Relaxed structures from a DFT study of Zn on C's site in SiC (P63mc)

They can include metastable forms and reference structures, such as a clean host or a free molecule. Learned potentials proposed many of the starting structures, and made any amorphous part.

A periodic cell (C47Si48Zn, charge +4), relaxed in r2SCAN:
96
Lattice="0 0 10.0772 9.2335 5.3309 0 0 10.6619 0" pbc="T T T"
Si 4.617 2.668 0.012
Si 6.132 5.332 0.004
Si 3.065 5.352 0.011
Si 1.528 7.994 0.004
Si 4.583 7.998 0.013
Si 3.07 10.663 0.005
Si 6.135 10.681 0.013
Si 9.217 10.678 0.005
Si 7.672 13.325 0.006
C 9.216 15.95 1.849
C 1.545 2.677 1.875
C 4.606 2.67 1.897
C 3.066 5.335 1.897
C 6.14 5.335 1.898
C 1.522 7.997 1.89
C 4.594 8.003 1.897
C 7.655 8.006 1.876
C 3.06 10.666 1.898
C 6.135 10.663 1.897
C 9.217 10.664 1.901
C 7.68 13.326 1.893
Si 9.218 7.079 2.018
Si 4.601 4.444 2.517
Si 7.661 4.43 2.502
Si 1.527 4.467 2.498
Si 3.055 7.112 2.511
Si 6.111 7.103 2.505
Si 1.536 9.761 2.5
Si 4.597 9.776 2.52
Si 7.672 9.797 2.498
Si 3.086 12.434 2.504
Si 6.143 12.441 2.511
Si 9.217 12.446 2.519
Zn 9.204 7.363 4.311
C 1.517 4.447 4.41
C 4.608 4.45 4.417
C 7.669 4.443 4.406
C 3.045 7.117 4.408
C 6.098 7.106 4.413
C 1.536 9.775 4.403
C 4.593 9.78 4.42
C 7.682 9.78 4.411
C 3.101 12.433 4.41
C 6.155 12.438 4.408
C 9.216 12.436 4.417
Si 6.133 5.328 5.064
Si 3.104 5.367 5.06
Si 1.515 7.969 5.057
Si 4.53 8.021 5.059
Si 3.068 10.659 5.064
Si 6.092 10.701 5.064
Si 9.217 10.684 5.071
Si 7.682 13.299 5.054
Si 4.661 13.35 5.058
Si 9.22 15.737 5.137
Si 1.915 2.863 5.225
Si 7.278 8.2 5.23
C 4.61 2.675 6.935
C 3.065 5.345 6.935
C 6.132 5.335 6.933
C 9.22 5.347 6.948
C 1.522 8.001 6.93
C 4.59 8.007 6.936
C 3.067 10.668 6.934
C 6.135 10.673 6.938
C 9.217 10.674 6.935
C 7.677 13.33 6.929
C 1.536 2.679 6.98
C 7.666 8.008 6.983
Si 3.121 3.596 7.608
Si 6.15 3.56 7.577
Si 1.525 6.228 7.577
Si 4.603 6.233 7.579
Si 7.653 6.207 7.566
Si 3.051 8.893 7.578
Si 6.084 8.923 7.61
Si 9.218 8.925 7.57
Si 1.548 11.542 7.568
Si 4.6 11.564 7.579
Si 7.676 11.559 7.578
Si 9.217 14.182 7.574
C 1.526 0.891 9.45
C 7.677 6.221 9.447
C 9.216 14.198 9.449
C 3.083 3.571 9.475
C 6.145 3.561 9.462
C 1.525 6.222 9.462
C 4.603 6.229 9.463
C 3.058 8.893 9.463
C 6.119 8.9 9.477
C 9.219 8.896 9.452
C 4.6 11.56 9.463
C 7.677 11.552 9.463
Si 1.542 2.68 10.009
Si 7.66 8.01 10.011
Si 9.217 15.964 10.001

A periodic cell (C91Si92Zn, charge -2), relaxed in r2SCAN:
184
Lattice="1.5389 7.9964 10.0772 10.7724 7.9964 0 -9.2335 10.6619 0" pbc="T T T"
Si -0.002 5.311 0.002
Si 6.153 5.334 0.007
Si -4.619 7.995 -0.001
Si -1.544 7.978 0.012
Si 1.538 7.977 0.011
Si -3.08 10.658 0.002
Si -4.622 13.329 0.005
Si 4.622 13.322 0.005
Si 3.08 15.99 0.001
C 1.581 2.684 1.799
C 9.187 10.681 1.797
C 1.537 18.601 1.797
C -0.001 5.314 1.89
C 3.087 5.328 1.882
C -4.626 7.994 1.886
C -1.547 7.982 1.896
C 1.542 7.982 1.896
C 4.622 7.996 1.885
C 7.704 7.995 1.885
C -0.006 10.649 1.888
C -6.168 10.664 1.889
C -3.086 10.652 1.89
C 3.072 10.653 1.885
C 6.148 10.658 1.875
C -4.613 13.323 1.888
C -1.538 13.318 1.885
C 1.539 13.318 1.884
C 4.617 13.316 1.889
C 7.685 13.324 1.88
C -3.072 15.996 1.892
C 0 15.98 1.878
C 3.075 15.985 1.885
Si 10.77 9.766 2.309
Si -1.551 4.423 2.519
Si 1.548 4.424 2.52
Si -3.092 7.101 2.523
Si -0.003 7.089 2.522
Si 3.088 7.101 2.521
Si 6.167 7.111 2.523
Si -4.634 9.773 2.522
Si -1.547 9.763 2.518
Si 1.534 9.762 2.517
Si 4.614 9.773 2.517
Si 7.7 9.779 2.517
Si -6.164 12.448 2.523
Si -3.076 12.433 2.519
Si 0 12.43 2.513
Si 3.076 12.43 2.515
Si 6.155 12.429 2.519
Si -4.61 15.101 2.519
Si -1.535 15.095 2.518
Si 1.537 15.097 2.515
Si 4.61 15.094 2.518
Si 0.015 17.762 2.519
Si 3.059 17.765 2.523
C 1.596 4.519 4.409
C -0.005 7.1 4.412
C 3.1 7.132 4.412
C -4.635 9.775 4.412
C -1.548 9.764 4.41
C 1.524 9.764 4.408
C 4.584 9.78 4.409
C 7.599 9.774 4.407
C -6.062 12.45 4.411
C -3.047 12.422 4.412
C 0.008 12.425 4.407
C 3.074 12.427 4.409
C 6.147 12.432 4.412
C 9.171 12.512 4.406
C -4.598 15.107 4.411
C -1.549 15.066 4.411
C 1.538 15.08 4.411
C 4.623 15.068 4.411
C 7.667 15.129 4.414
C -0.04 17.672 4.41
C 3.113 17.678 4.413
C -3.071 17.77 4.414
Zn 1.536 20.43 4.419
Si -0.004 5.304 5.02
Si -1.548 7.987 5.028
Si 1.538 7.986 5.027
Si 4.629 8.008 5.031
Si -3.091 10.65 5.027
Si -0.01 10.65 5.028
Si 3.059 10.653 5.029
Si 6.12 10.658 5.034
Si -4.574 13.326 5.035
Si -1.53 13.306 5.03
Si 1.54 13.313 5.031
Si 4.617 13.31 5.031
Si 7.667 13.355 5.036
Si -0.015 15.947 5.038
Si -6.127 16.02 5.032
Si -3.067 15.991 5.033
Si 3.09 15.951 5.038
Si 6.136 16.001 5.033
Si -1.519 18.662 5.026
Si 4.591 18.669 5.026
Si 9.061 10.755 5.116
Si 1.534 18.458 5.119
Si 3.244 21.419 5.116
C 1.538 7.984 6.912
C -3.089 10.651 6.913
C -0.009 10.653 6.913
C 3.071 10.655 6.914
C 6.146 10.66 6.925
C -4.6 13.327 6.929
C -1.535 13.319 6.917
C 1.538 13.316 6.92
C 4.614 13.321 6.919
C 7.68 13.333 6.931
C 10.767 13.313 6.911
C -6.136 15.994 6.923
C -3.071 15.991 6.925
C -0.002 15.969 6.935
C 3.076 15.97 6.934
C 6.144 15.993 6.924
C 9.226 15.984 6.915
C -4.609 18.659 6.918
C -1.533 18.655 6.924
C 4.606 18.657 6.922
C 1.536 18.594 7.015
C -0.051 21.347 7.012
C 3.127 21.347 7.011
Si -0.005 8.872 7.539
Si 3.079 8.875 7.541
Si -1.555 11.545 7.537
Si 1.532 11.541 7.544
Si 4.617 11.546 7.543
Si 9.231 14.205 7.549
Si -7.693 16.858 7.533
Si 7.689 16.874 7.549
Si 6.147 19.544 7.55
Si 7.672 11.56 7.591
Si -3.069 14.212 7.556
Si -0.001 14.2 7.559
Si 3.078 14.201 7.559
Si 6.148 14.217 7.556
Si 1.537 16.848 7.595
Si -4.61 16.884 7.555
Si -1.531 16.878 7.556
Si 4.605 16.879 7.555
Si -3.073 19.548 7.554
Si 0.005 19.546 7.557
Si 3.067 19.546 7.555
Si 1.537 22.198 7.552
Si 4.641 22.219 7.588
C 3.078 8.877 9.426
C 1.534 11.543 9.428
C -1.563 11.553 9.413
C 4.629 11.555 9.419
C -3.076 14.216 9.45
C 9.234 14.21 9.447
C 7.693 16.877 9.445
C 10.768 16.872 9.424
C 6.147 19.542 9.447
C 3.079 24.847 9.413
C -0.002 14.2 9.454
C 3.077 14.2 9.454
C 6.153 14.219 9.451
C 1.536 16.846 9.486
C -4.614 16.883 9.451
C -1.537 16.875 9.455
C 4.61 16.875 9.454
C -3.077 19.546 9.453
C -0.005 19.539 9.461
C 3.074 19.538 9.459
C -1.557 22.223 9.479
C 1.537 22.203 9.454
C 4.64 22.215 9.476
Si 1.538 7.965 10.032
Si -0.024 10.664 10.033
Si 3.093 10.665 10.036
Si -1.545 13.318 10.072
Si 4.621 13.318 10.074
Si 6.155 15.992 10.075
Si 9.239 15.989 10.072
Si 1.534 18.643 10.075
Si -4.623 18.661 10.076
Si 4.608 18.654 10.074
Si 7.688 18.656 10.067
Si -0.005 21.321 10.073
Si 3.082 21.32 10.071
Si 1.542 23.976 10.068

A periodic cell (C91Si92Zn, atomic moments summing to 1.2 μB), relaxed in r2SCAN:
184
Lattice="1.5389 7.9964 10.0772 10.7724 7.9964 0 -9.2335 10.6619 0" pbc="T T T"
Si 6.154 5.337 0.006
Si -1.545 7.981 0.011
Si 1.54 7.981 0.01
Si -3.082 10.658 0.006
Si -0.004 10.65 0.007
Si 3.074 10.657 0.002
Si -4.621 13.331 0.001
Si -1.543 13.325 0.006
Si 1.541 13.323 0.003
Si 4.622 13.323 0.005
C 1.593 2.692 1.775
C 9.185 10.686 1.781
C 1.54 18.603 1.786
C 0 5.316 1.886
C 3.086 5.329 1.878
C -4.623 7.995 1.885
C -1.545 7.985 1.894
C 1.541 7.984 1.893
C 4.622 7.995 1.884
C 7.704 7.998 1.885
C -6.167 10.665 1.888
C -3.085 10.655 1.891
C -0.004 10.652 1.891
C 3.075 10.655 1.886
C 6.152 10.66 1.878
C -4.614 13.326 1.886
C -1.539 13.323 1.89
C 1.538 13.321 1.887
C 4.616 13.321 1.889
C 7.688 13.324 1.879
C -3.072 15.998 1.89
C 0.002 15.988 1.881
C 3.075 15.989 1.885
Si 10.782 9.78 2.209
Si -1.548 4.425 2.5
Si 1.549 4.428 2.497
Si -3.087 7.102 2.516
Si -0.002 7.094 2.517
Si 3.085 7.103 2.513
Si 6.165 7.111 2.517
Si -4.629 9.773 2.517
Si -1.545 9.764 2.517
Si 1.536 9.764 2.515
Si 4.616 9.771 2.511
Si 7.702 9.781 2.498
Si -6.161 12.448 2.502
Si -3.078 12.435 2.515
Si -0.001 12.432 2.515
Si 3.075 12.432 2.514
Si 6.153 12.434 2.513
Si -4.609 15.103 2.512
Si -1.535 15.101 2.515
Si 1.538 15.098 2.514
Si 4.612 15.1 2.513
Si 0.015 17.768 2.505
Si 3.062 17.769 2.507
Zn 1.531 20.422 4.341
C 1.569 4.48 4.404
C -0.004 7.098 4.409
C 3.09 7.118 4.406
C -4.63 9.773 4.41
C -1.546 9.766 4.408
C 1.53 9.765 4.405
C 4.599 9.773 4.405
C 7.644 9.772 4.406
C -6.107 12.442 4.409
C -3.062 12.428 4.409
C 0.002 12.429 4.407
C 3.075 12.431 4.407
C 6.149 12.435 4.409
C 9.201 12.473 4.406
C -4.604 15.105 4.408
C -1.546 15.084 4.409
C 1.536 15.089 4.41
C 4.619 15.086 4.407
C 7.679 15.116 4.409
C -0.023 17.717 4.412
C 3.093 17.722 4.414
C -3.073 17.771 4.411
Si -0.004 5.321 5.029
Si -1.544 7.991 5.027
Si 1.538 7.989 5.024
Si 4.623 8.001 5.03
Si -3.086 10.652 5.027
Si -0.006 10.653 5.026
Si 3.064 10.655 5.026
Si 6.121 10.662 5.033
Si -4.578 13.33 5.037
Si -1.533 13.316 5.03
Si 1.538 13.315 5.03
Si 4.612 13.319 5.03
Si 7.668 13.351 5.037
Si -6.126 16.016 5.033
Si -3.07 15.994 5.034
Si -0.013 15.953 5.041
Si 3.084 15.954 5.04
Si 6.143 15.996 5.033
Si -1.536 18.656 5.038
Si 4.608 18.658 5.037
Si 9.026 10.772 5.172
Si 1.532 18.418 5.181
Si 3.282 21.439 5.158
C 1.538 7.986 6.909
C -3.085 10.655 6.911
C -0.008 10.656 6.91
C 3.076 10.657 6.91
C 6.151 10.66 6.92
C -4.606 13.325 6.927
C -1.539 13.324 6.913
C 1.536 13.32 6.916
C 4.614 13.326 6.914
C 7.685 13.329 6.929
C 10.768 13.316 6.914
C -6.143 15.989 6.919
C -3.074 15.992 6.924
C -0.002 15.978 6.933
C 3.075 15.978 6.933
C 6.15 15.992 6.922
C 9.228 15.986 6.912
C -4.613 18.657 6.914
C -1.537 18.656 6.927
C 4.612 18.654 6.926
C 1.536 18.604 7.024
C -0.042 21.341 7.016
C 3.112 21.338 7.005
Si -0.005 8.876 7.535
Si 3.079 8.878 7.537
Si -1.552 11.549 7.534
Si 1.534 11.545 7.538
Si 4.618 11.552 7.537
Si -7.693 16.865 7.535
Si 7.692 16.879 7.549
Si 7.664 11.565 7.603
Si -3.07 14.215 7.557
Si -0.003 14.201 7.557
Si 3.076 14.202 7.556
Si 6.148 14.219 7.556
Si 9.231 14.214 7.552
Si 1.537 16.839 7.609
Si -4.612 16.884 7.555
Si -1.537 16.877 7.561
Si 4.613 16.875 7.56
Si -3.081 19.547 7.556
Si -0.008 19.538 7.582
Si 3.082 19.536 7.577
Si 6.155 19.542 7.555
Si 1.537 22.214 7.573
Si 4.648 22.223 7.597
C 3.08 8.879 9.422
C 1.536 11.547 9.422
C -1.565 11.557 9.41
C 4.636 11.56 9.411
C -3.079 14.217 9.449
C 6.157 14.22 9.449
C 9.235 14.211 9.447
C -4.616 16.882 9.449
C 7.694 16.879 9.444
C 10.768 16.873 9.42
C 6.148 19.544 9.448
C 3.079 24.848 9.412
C -0.004 14.205 9.451
C 3.078 14.205 9.451
C -1.537 16.878 9.455
C 1.536 16.854 9.487
C 4.612 16.877 9.454
C -3.077 19.548 9.451
C -0.004 19.541 9.467
C 3.075 19.54 9.463
C -1.55 22.221 9.479
C 1.538 22.205 9.459
C 4.63 22.212 9.475
Si 1.538 7.965 10.013
Si -0.028 10.669 10.01
Si 3.102 10.672 10.008
Si -1.546 13.32 10.067
Si 1.537 13.314 10.07
Si 4.623 13.323 10.066
Si -3.08 15.992 10.075
Si 6.156 15.994 10.074
Si 9.236 15.991 10.067
Si -4.62 18.66 10.07
Si 7.689 18.658 10.064
Si 1.542 23.982 10.07
Si 4.618 23.988 10.076

A periodic cell (C91Si92Zn, charge +2, atomic moments summing to 1.2 μB), relaxed in r2SCAN:
184
Lattice="1.5389 7.9964 10.0772 10.7724 7.9964 0 -9.2335 10.6619 0" pbc="T T T"
Si 6.155 5.339 0.004
Si -4.615 7.996 0.003
Si -1.544 7.987 0.011
Si 1.544 7.989 0.01
Si 4.617 7.998 -0.001
Si -3.083 10.658 0.01
Si -0.001 10.658 0.011
Si 3.077 10.66 0.003
Si -4.618 13.327 0.002
Si -1.54 13.325 0.008
Si 1.543 13.326 0.005
Si 4.626 13.326 0.008
Si 3.085 15.996 0.002
C 1.579 2.687 1.819
C 9.192 10.678 1.815
C 1.532 18.614 1.82
C 0.001 5.322 1.891
C 3.088 5.334 1.882
C -4.619 7.995 1.89
C -1.543 7.99 1.893
C 1.538 7.99 1.893
C 4.62 7.997 1.886
C 7.695 7.996 1.887
C -6.162 10.664 1.895
C -3.083 10.657 1.893
C -0.004 10.657 1.892
C 3.074 10.661 1.887
C 6.149 10.664 1.881
C -4.611 13.329 1.886
C -1.538 13.324 1.889
C 1.539 13.325 1.888
C 4.618 13.326 1.892
C 7.692 13.324 1.886
C -3.074 15.995 1.888
C -0.001 15.985 1.881
C 3.076 15.993 1.891
Si 10.77 9.774 2.145
Si -1.544 4.439 2.494
Si 1.554 4.453 2.499
Si -3.081 7.105 2.517
Si -0.003 7.106 2.519
Si 3.082 7.112 2.515
Si 6.152 7.106 2.518
Si -4.619 9.769 2.522
Si -1.543 9.769 2.521
Si 1.536 9.77 2.517
Si 4.609 9.773 2.511
Si 7.678 9.772 2.493
Si -6.14 12.443 2.504
Si -3.072 12.434 2.517
Si 0.001 12.434 2.518
Si 3.077 12.436 2.517
Si 6.152 12.438 2.513
Si -4.609 15.106 2.515
Si -1.541 15.098 2.514
Si 1.537 15.099 2.513
Si 4.617 15.103 2.515
Si -0.01 17.753 2.497
Si 3.073 17.766 2.499
C 1.581 4.502 4.406
C -0.005 7.098 4.412
C 3.09 7.129 4.408
C -4.63 9.771 4.415
C -1.547 9.765 4.412
C 1.529 9.768 4.409
C 4.597 9.773 4.406
C 7.639 9.758 4.401
C -6.092 12.443 4.41
C -3.057 12.428 4.41
C 0.004 12.432 4.409
C 3.074 12.436 4.41
C 6.149 12.44 4.411
C 9.241 12.419 4.405
C -4.602 15.109 4.412
C -1.551 15.083 4.409
C 1.533 15.097 4.411
C 4.611 15.107 4.411
C 7.69 15.1 4.412
C -0.049 17.716 4.405
C -3.084 17.767 4.412
C 3.06 17.786 4.41
Zn 1.601 20.448 4.357
Si 0.011 5.335 5.044
Si -1.542 7.993 5.034
Si 1.538 7.995 5.029
Si 4.619 8.004 5.037
Si -3.081 10.654 5.034
Si -0.007 10.656 5.029
Si 3.061 10.66 5.03
Si 6.096 10.67 5.041
Si -4.554 13.339 5.045
Si -1.529 13.312 5.036
Si 1.537 13.314 5.036
Si 4.602 13.327 5.037
Si 7.665 13.343 5.046
Si -0.025 15.931 5.047
Si -6.108 16.039 5.04
Si -3.071 15.992 5.041
Si 3.072 15.961 5.048
Si 6.148 15.993 5.042
Si -1.568 18.64 5.051
Si 4.622 18.664 5.053
Si 8.949 10.764 5.18
Si 1.473 18.353 5.188
Si 3.364 21.497 5.174
C 1.539 7.991 6.915
C -3.084 10.656 6.918
C -0.006 10.658 6.916
C 3.075 10.66 6.916
C 6.151 10.662 6.924
C -4.602 13.33 6.932
C -1.536 13.324 6.92
C 1.537 13.322 6.922
C 4.613 13.331 6.92
C 7.691 13.326 6.929
C 10.772 13.323 6.921
C -6.14 15.996 6.926
C -3.073 15.993 6.928
C -0.002 15.981 6.934
C 3.074 15.988 6.932
C 6.151 15.992 6.926
C 9.229 15.988 6.918
C -4.614 18.66 6.922
C -1.545 18.654 6.931
C 4.615 18.658 6.931
C 1.529 18.634 6.995
C -0.019 21.323 6.986
C 3.114 21.344 6.998
Si -0.005 8.88 7.537
Si 3.078 8.882 7.541
Si -1.548 11.549 7.538
Si 1.534 11.546 7.541
Si 4.611 11.556 7.544
Si -7.687 16.876 7.542
Si 7.658 11.569 7.6
Si -3.063 14.217 7.564
Si -0.001 14.2 7.563
Si 3.073 14.204 7.562
Si 6.146 14.221 7.56
Si 9.232 14.22 7.557
Si 1.535 16.835 7.609
Si -4.606 16.889 7.562
Si -1.541 16.872 7.57
Si 4.617 16.877 7.565
Si 7.693 16.88 7.554
Si -3.087 19.546 7.565
Si -0.025 19.53 7.593
Si 3.094 19.542 7.578
Si 6.162 19.547 7.562
Si 1.546 22.226 7.576
Si 4.662 22.233 7.606
C 3.078 8.882 9.434
C 1.536 11.548 9.433
C -1.561 11.557 9.424
C 4.633 11.561 9.427
C 9.234 14.214 9.448
C 7.693 16.88 9.447
C 10.768 16.876 9.429
C 3.079 24.854 9.427
C -3.074 14.218 9.455
C 0 14.21 9.455
C 3.077 14.212 9.454
C 6.157 14.219 9.45
C -4.612 16.885 9.455
C -1.537 16.88 9.459
C 1.537 16.869 9.479
C 4.614 16.88 9.454
C -3.079 19.547 9.455
C -0.005 19.543 9.467
C 3.076 19.545 9.458
C 6.151 19.548 9.452
C -1.544 22.217 9.471
C 1.538 22.207 9.456
C 4.631 22.217 9.479
Si 1.535 7.968 10.005
Si -0.028 10.671 10.002
Si 3.1 10.674 10.007
Si -1.541 13.325 10.071
Si 1.538 13.322 10.071
Si 4.622 13.331 10.071
Si 9.23 15.992 10.065
Si -4.618 18.659 10.074
Si 7.687 18.657 10.067
Si 1.536 23.984 10.07

A periodic cell (C91Si92Zn, charge +4), relaxed in r2SCAN:
184
Lattice="1.5389 7.9964 10.0772 10.7724 7.9964 0 -9.2335 10.6619 0" pbc="T T T"
Si -3.081 5.336 0
Si 3.08 5.339 0
Si 6.154 5.34 0.004
Si -4.618 7.994 0.004
Si -1.546 7.994 0.006
Si 1.545 7.995 0.007
Si 4.618 7.997 0.003
Si -3.088 10.653 0.015
Si 0 10.656 0.017
Si 3.089 10.655 0.016
Si -4.617 13.324 0.002
Si -1.542 13.328 0.014
Si 1.544 13.327 0.016
Si 4.623 13.322 0.004
Si -0.004 16.001 0.011
Si 3.082 15.994 0.002
C 1.549 2.672 1.913
C 0 5.338 1.893
C 3.082 5.336 1.887
C -4.617 7.997 1.89
C -1.538 8 1.89
C 1.537 8 1.891
C 4.616 7.997 1.89
C 7.69 7.994 1.892
C -6.151 10.66 1.893
C -3.077 10.661 1.894
C -0.001 10.662 1.892
C 3.075 10.662 1.894
C 6.149 10.664 1.887
C 9.223 10.669 1.914
C -4.61 13.33 1.887
C -1.537 13.326 1.889
C 1.539 13.325 1.891
C 4.613 13.326 1.888
C 7.689 13.332 1.887
C -3.077 15.991 1.89
C 0 15.987 1.891
C 3.078 15.986 1.887
C 1.538 18.648 1.913
Si 10.771 9.776 2.269
Si -1.545 4.474 2.497
Si 1.544 4.473 2.497
Si -3.078 7.116 2.515
Si 0 7.121 2.521
Si 3.077 7.117 2.515
Si 6.145 7.104 2.519
Si -4.607 9.767 2.522
Si -1.537 9.773 2.525
Si 1.537 9.775 2.525
Si 4.608 9.772 2.517
Si 7.665 9.766 2.497
Si -6.128 12.43 2.498
Si -3.071 12.435 2.517
Si 0.001 12.435 2.524
Si 3.078 12.436 2.524
Si 6.15 12.441 2.513
Si -4.614 15.108 2.515
Si -1.544 15.098 2.517
Si 1.54 15.096 2.518
Si 4.623 15.097 2.514
Si -0.023 17.752 2.499
Si 3.1 17.751 2.498
C 1.551 4.498 4.397
C 0 7.115 4.418
C 3.079 7.13 4.411
C -4.614 9.775 4.417
C -1.538 9.775 4.416
C 1.532 9.777 4.418
C 4.596 9.771 4.413
C 7.64 9.757 4.396
C -6.102 12.423 4.398
C -3.06 12.43 4.41
C 0.003 12.436 4.416
C 3.077 12.437 4.417
C 6.153 12.44 4.413
C 9.221 12.494 4.397
C -4.615 15.107 4.415
C -1.553 15.088 4.412
C 1.539 15.096 4.416
C 4.632 15.091 4.411
C 7.693 15.126 4.41
C -0.042 17.731 4.397
C 3.118 17.732 4.396
C -3.083 17.769 4.416
Si -1.538 8.009 5.043
Si 1.536 8.01 5.042
Si 4.614 8.005 5.043
Si -3.069 10.656 5.044
Si -0.003 10.662 5.043
Si 3.061 10.664 5.043
Si 6.086 10.676 5.045
Si -4.546 13.339 5.046
Si -1.529 13.314 5.044
Si 1.539 13.312 5.044
Si 4.609 13.32 5.044
Si 7.649 13.383 5.044
Si -0.022 15.924 5.046
Si 3.1 15.925 5.046
Si -6.112 16.049 5.045
Si -3.075 15.993 5.043
Si 6.155 15.999 5.044
Si -0.001 5.365 5.053
Si 8.889 10.861 5.069
Si -7.35 13.527 5.07
Si 1.538 18.261 5.071
Si -1.566 18.643 5.053
Si 4.643 18.644 5.055
Zn 1.539 20.436 5.711
C 1.538 8.002 6.931
C -3.075 10.662 6.93
C 0 10.663 6.933
C 3.075 10.663 6.932
C 6.149 10.661 6.929
C -4.611 13.325 6.926
C -1.538 13.325 6.931
C 1.539 13.327 6.931
C 4.618 13.327 6.931
C 7.693 13.334 6.927
C 10.772 13.345 6.931
C -6.155 16 6.929
C -3.08 15.99 6.928
C -0.004 15.988 6.927
C 3.083 15.988 6.928
C 6.158 15.992 6.928
C 9.232 15.997 6.93
C -1.554 18.65 6.929
C -4.621 18.66 6.93
C 1.539 18.664 6.927
C 4.63 18.65 6.93
C 0.004 21.321 6.927
C 3.072 21.32 6.927
Si -0.003 8.89 7.556
Si 3.075 8.889 7.556
Si -1.537 11.549 7.56
Si 1.536 11.552 7.557
Si 4.603 11.555 7.564
Si 7.64 11.584 7.582
Si -3.066 14.217 7.568
Si -0.001 14.202 7.568
Si 3.078 14.203 7.568
Si 6.147 14.224 7.568
Si 9.225 14.236 7.568
Si 1.539 16.816 7.585
Si -7.688 16.901 7.565
Si -4.608 16.889 7.568
Si -1.55 16.866 7.57
Si 4.628 16.867 7.571
Si 7.695 16.884 7.563
Si -3.096 19.545 7.569
Si -0.067 19.507 7.618
Si 3.144 19.507 7.619
Si 6.175 19.544 7.569
Si 4.672 22.243 7.582
Si 1.539 22.289 7.617
C 3.079 8.886 9.459
C -1.544 11.553 9.46
C 1.538 11.554 9.459
C 4.62 11.554 9.46
C -3.08 14.216 9.456
C -0.001 14.217 9.458
C 3.078 14.217 9.458
C 6.157 14.217 9.456
C 9.234 14.217 9.457
C -4.617 16.881 9.457
C -1.541 16.881 9.456
C 1.538 16.884 9.455
C 4.617 16.882 9.457
C 7.694 16.882 9.456
C 10.77 16.882 9.459
C -3.078 19.547 9.457
C -0.002 19.545 9.468
C 3.079 19.546 9.469
C 6.154 19.546 9.455
C -1.535 22.213 9.454
C 1.54 22.213 9.467
C 4.614 22.21 9.453
C 3.077 24.875 9.46
Si 1.538 7.996 10.045
Si -0.006 10.667 10.044
Si 3.081 10.667 10.044
Si 1.538 13.336 10.075
Si 9.225 15.994 10.074
Si -4.614 18.655 10.075
Si 7.69 18.656 10.076
